Relaxed structures: F-43m CdS(100) on F-43m GaAs(100)

2 cells of CdS(100) on 2 of GaAs(100), with [001] along [001]; the film is strained by −3.6% and −3.6% in the plane and +5.4% along its normal. The learned potential PET-MAD placed the film on the substrate, for up to three pairs of terminations. DFT then relaxed up to 6 Å on each side of the interface, with the rest of the substrate held and the rest of the film rigid, and the same atoms of each slab alone.

The interface (16 As, 16 Cd, 16 Ga and 16 S atoms), relaxed in r2SCAN+rVV10:
64
Lattice="3.9949 3.9949 0 -3.9949 3.9949 0 0 0 60.48" pbc="T T F"
As -0.006 2.286 7.95
Ga -3.994 3.994 7.855
As -0.003 5.702 7.949
Ga 1.994 1.995 9.457
Ga 1.993 5.991 9.456
As -2 3.992 10.905
As 1.999 3.991 10.904
Ga 0 0 12.312
Ga 0 3.995 12.312
As 0 1.998 13.725
As 0 5.992 13.725
Ga -1.998 1.998 15.137
Ga 1.998 1.998 15.137
As -1.998 3.995 16.55
As 1.997 3.995 16.55
Ga 0 0 17.962
Ga 0 3.995 17.962
As 0 1.998 19.374
As 0 5.992 19.374
Ga -1.998 1.998 20.787
Ga 1.998 1.998 20.787
As -1.998 3.995 22.199
As 1.997 3.995 22.199
Ga 0 0.001 23.598
Ga 0 3.996 23.623
As -0.001 1.979 25.022
As -0.001 6.014 25.022
Ga -1.999 2 26.434
Ga 1.996 2 26.434
As -1.952 3.998 27.837
As 1.95 3.997 27.837
Ga -0.001 3.997 29.21
Cd -0.001 0.001 29.35
S -0.003 2.177 30.731
S -0.002 5.816 30.732
Cd 1.994 1.999 32.259
Cd 1.995 5.994 32.26
S -2.014 3.996 33.801
S 2.007 3.996 33.801
Cd -0.003 3.994 35.336
Cd 3.991 3.994 35.336
S -0.004 1.997 36.881
S -0.004 5.992 36.881
Cd 1.994 1.997 38.425
Cd 1.994 5.992 38.425
S -2.001 3.994 39.97
S 1.994 3.994 39.97
Cd -0.003 3.994 41.515
Cd 3.991 3.994 41.515
S -0.004 1.997 43.059
S -0.004 5.992 43.059
Cd 1.994 1.997 44.604
Cd 1.994 5.992 44.604
S -2.001 3.994 46.149
S 1.994 3.994 46.149
Cd -0.003 3.994 47.693
Cd 3.991 3.994 47.693
S 0.002 2.009 49.225
S 0.004 5.978 49.226
Cd -1.994 2.001 50.784
Cd -1.997 5.987 50.779
S 2.325 3.992 52.348
S -2.302 3.995 52.36
Cd 0.012 3.988 52.611

The strained slab of F-43m CdS(100) alone (16 Cd and 16 S atoms), relaxed in r2SCAN+rVV10:
32
Lattice="3.9949 3.9949 0 -3.9949 3.9949 0 0 0 35.84" pbc="T T F"
Cd -0.007 0.011 6.824
S -0.007 2.323 7.087
S -0.004 5.686 7.079
Cd 1.996 2 8.651
Cd 1.989 5.994 8.655
S -2.015 3.998 10.209
S 2.004 3.997 10.209
Cd -0.005 3.99 11.741
Cd 3.99 3.99 11.741
S -0.005 1.992 13.285
S -0.005 5.987 13.285
Cd 1.993 1.992 14.83
Cd 1.993 5.987 14.83
S -2.002 3.99 16.375
S 1.993 3.99 16.375
Cd -0.005 3.99 17.919
Cd 3.99 3.99 17.919
S -0.005 1.992 19.464
S -0.005 5.987 19.464
Cd 1.993 1.992 21.009
Cd 1.993 5.987 21.009
S -2.002 3.99 22.553
S 1.993 3.99 22.553
Cd -0.005 3.99 24.098
Cd 3.99 3.99 24.098
S 0.001 2.005 25.629
S 0.003 5.973 25.631
Cd -1.996 1.996 27.189
Cd -1.998 5.983 27.184
S -2.304 3.991 28.764
S 2.324 3.988 28.752
Cd 0.011 3.984 29.016

The interface (16 As, 16 Cd, 16 Ga and 16 S atoms), relaxed in r2SCAN+rVV10:
64
Lattice="3.9949 3.9949 0 -3.9949 3.9949 0 0 0 61.44" pbc="T T F"
As 0.002 5.972 6.813
Ga -1.498 5.989 8.598
Ga 1.494 5.989 8.605
As -1.999 3.994 9.925
As 1.998 3.991 9.926
Ga 0 0.022 11.358
Ga -0.001 3.974 11.357
As 0 1.998 12.773
As 0 5.992 12.773
Ga -1.998 1.998 14.185
Ga 1.998 1.998 14.185
As -1.998 3.995 15.598
As 1.997 3.995 15.598
Ga 0 0 17.01
Ga 0 3.995 17.01
As 0 1.998 18.422
As 0 5.992 18.422
Ga -1.998 1.998 19.835
Ga 1.998 1.998 19.835
As -1.998 3.995 21.247
As 1.997 3.995 21.247
Ga 0 0 22.66
Ga 0 3.995 22.66
As -0.001 1.997 24.062
As -0.001 5.992 24.077
Ga -1.989 1.998 25.48
Ga 1.986 1.998 25.48
As -2 3.996 26.888
As 1.995 3.996 26.888
Ga -0.003 0.023 28.295
Ga -0.003 3.974 28.295
S -0.002 5.993 29.588
As -0.002 1.998 29.695
Cd -1.987 5.991 31.282
Cd 1.984 5.99 31.283
S -2.003 3.993 32.83
S 1.993 3.993 32.83
Cd -0.005 3.981 34.37
Cd 3.99 3.994 34.37
S -0.005 1.99 35.906
S -0.005 5.986 35.906
Cd -2.003 5.986 37.451
Cd 1.992 5.986 37.451
S -2.003 3.988 38.996
S 1.992 3.988 38.996
Cd -0.005 3.988 40.54
Cd -0.005 7.983 40.54
S -0.005 1.99 42.085
S -0.005 5.986 42.085
Cd -2.003 5.986 43.63
Cd 1.992 5.986 43.63
S -2.003 3.988 45.174
S 1.992 3.988 45.174
Cd -0.005 3.988 46.719
Cd -0.005 7.983 46.719
S -0.005 1.99 48.264
S -0.005 5.986 48.264
Cd -1.988 5.986 49.805
Cd 1.975 5.991 49.805
S 1.996 3.991 51.349
S -2 3.988 51.355
Cd -0.009 0.407 52.857
Cd 0 3.567 52.851
S 0.016 1.988 54.63

The strained slab of F-43m CdS(100) alone (16 Cd and 16 S atoms), relaxed in r2SCAN+rVV10:
32
Lattice="3.9949 3.9949 0 -3.9949 3.9949 0 0 0 38.4" pbc="T T F"
S -0.009 6.155 6.662
Cd -1.588 5.921 8.425
Cd 1.568 5.928 8.428
S -2.002 3.954 9.931
S 1.982 3.951 9.925
Cd -0.007 3.969 11.477
Cd 3.983 4.002 11.47
S -0.008 1.985 13.014
S -0.008 5.98 13.014
Cd -2.006 5.98 14.559
Cd 1.989 5.98 14.559
S -2.006 3.983 16.104
S 1.989 3.983 16.104
Cd -0.008 3.983 17.648
Cd -0.008 7.978 17.648
S -0.008 1.985 19.193
S -0.008 5.98 19.193
Cd -2.006 5.98 20.738
Cd 1.989 5.98 20.738
S -2.006 3.983 22.282
S 1.989 3.983 22.282
Cd -0.008 3.983 23.827
Cd -0.008 7.978 23.827
S -0.008 1.985 25.372
S -0.008 5.98 25.372
Cd -1.991 5.98 26.913
Cd 1.972 5.986 26.913
S -2.003 3.983 28.463
S 1.993 3.986 28.457
Cd -0.012 0.402 29.965
Cd -0.003 3.562 29.959
S 0.013 1.982 31.738

The interface (16 As, 16 Cd, 16 Ga and 16 S atoms), relaxed in r2SCAN+rVV10:
64
Lattice="3.9949 3.9949 0 -3.9949 3.9949 0 0 0 60.48" pbc="T T F"
Ga -3.994 3.994 7.086
As -0.006 2.286 7.181
As -0.003 5.702 7.181
Ga 1.994 1.995 8.689
Ga 1.993 5.991 8.688
As -2 3.992 10.136
As 1.999 3.991 10.135
Ga 0 0 11.544
Ga 0 3.995 11.544
As 0 1.998 12.956
As 0 5.992 12.956
Ga -1.998 1.998 14.369
Ga 1.998 1.998 14.369
As -1.998 3.995 15.781
As 1.997 3.995 15.781
Ga 0 0 17.193
Ga 0 3.995 17.193
As 0 1.998 18.606
As 0 5.992 18.606
Ga -1.998 1.998 20.018
Ga 1.998 1.998 20.018
As -1.998 3.995 21.431
As 1.997 3.995 21.431
Ga 0 3.995 22.824
Ga 0 7.985 22.858
As 0.001 2.019 24.236
As 0 5.963 24.262
Ga -1.991 2.009 25.678
Ga 1.993 2.008 25.68
As -2.286 4.016 27.137
As 2.291 4.019 27.133
Ga 0.003 3.65 27.462
S 0.009 2.132 29.127
Cd -1.943 3.484 29.993
Cd 1.961 3.487 29.989
S -1.892 5.396 31.601
S 1.925 5.393 31.605
Cd 0.018 1.268 33.076
Cd 0.016 5.238 33.196
S 0.021 3.263 34.677
S 0.021 7.258 34.677
Cd -1.976 3.263 36.222
Cd 2.019 3.263 36.222
S -1.976 5.26 37.767
S 2.019 5.26 37.767
Cd 0.021 1.265 39.311
Cd 0.022 5.26 39.311
S 0.021 3.263 40.856
S 0.021 7.258 40.856
Cd -1.976 3.263 42.401
Cd 2.019 3.263 42.401
S -1.976 5.26 43.945
S 2.019 5.26 43.945
Cd 0.021 1.265 45.49
Cd 0.022 5.26 45.49
S 0.021 3.263 47.035
S 0.021 7.258 47.035
Cd -1.961 3.263 48.576
Cd 2.002 3.268 48.576
S -1.972 5.263 50.12
S 2.022 5.26 50.126
Cd 0.027 0.844 51.622
Cd 0.018 5.674 51.627
S 0.042 7.255 53.401
